Relaxed structures from a DFT study of gaseous MgCl(SMe); name: chloro(methanethiolato)magnesium

They can include metastable forms and fragments. An ion may have rearranged or come apart. Learned potentials proposed many of the starting structures.

The neutral form of MgCl(SMe) (1 C, 1 Cl, 3 H, 1 Mg and 1 S atoms, singlet), relaxed in ωB97X-D3(BJ):
7
pbc="F F F"
Mg -1.258 0.077 -1.509
Cl -1.775 1.265 -3.26
C 0.713 -0.185 0.993
S -0.693 -1.138 0.314
H 0.42 0.828 1.272
H 1.55 -0.145 0.297
H 1.044 -0.701 1.894

The cation of MgCl(SMe) (1 C, 1 Cl, 3 H, 1 Mg and 1 S atoms, charge +1, doublet), relaxed in ωB97X-D3(BJ):
7
pbc="F F F"
Mg -1.371 0.076 -1.624
Cl -1.453 1.349 -3.324
C 0.695 -0.227 1.018
S -0.778 -1.075 0.462
H 0.35 0.667 1.557
H 1.336 0.085 0.193
H 1.222 -0.875 1.717

The anion of MgCl(SMe) (1 C, 1 Cl, 3 H, 1 Mg and 1 S atoms, charge -1, doublet), relaxed in ωB97X-D3(BJ):
7
pbc="F F F"
Mg -1.46 -1.78 0.48
Cl -2.111 -0.09 1.921
C 0.738 0.502 -0.441
S 0.371 -1.217 -0.93
H 0.592 1.173 -1.291
H 1.778 0.582 -0.114
H 0.092 0.83 0.375

The neutral form of Mg(SMe) (1 C, 3 H, 1 Mg and 1 S atoms, doublet), relaxed in ωB97X-D3(BJ):
6
pbc="F F F"
Mg 1.049 -0.599 2.295
C -0.283 0.036 -0.541
S 0.701 0.992 0.667
H 0.263 -0.831 -0.916
H -1.235 -0.29 -0.12
H -0.494 0.693 -1.385

The cation of Mg(SMe) (1 C, 3 H, 1 Mg and 1 S atoms, charge +1, singlet), relaxed in ωB97X-D3(BJ):
6
pbc="F F F"
Mg 0.121 -2.232 1.336
C 0.077 0.496 -0.369
S -0.952 -0.349 0.886
H -0.455 1.423 -0.581
H 1.063 0.743 0.018
H 0.147 -0.081 -1.289

The anion of Mg(SMe) (1 C, 3 H, 1 Mg and 1 S atoms, charge -1, singlet), relaxed in ωB97X-D3(BJ):
6
pbc="F F F"
Mg 2.087 -1.517 0.32
C -0.479 0.373 0.025
S 0.394 -0.623 -1.227
H -0.48 1.429 -0.257
H -1.515 0.042 0.127
H -0.007 0.295 1.013
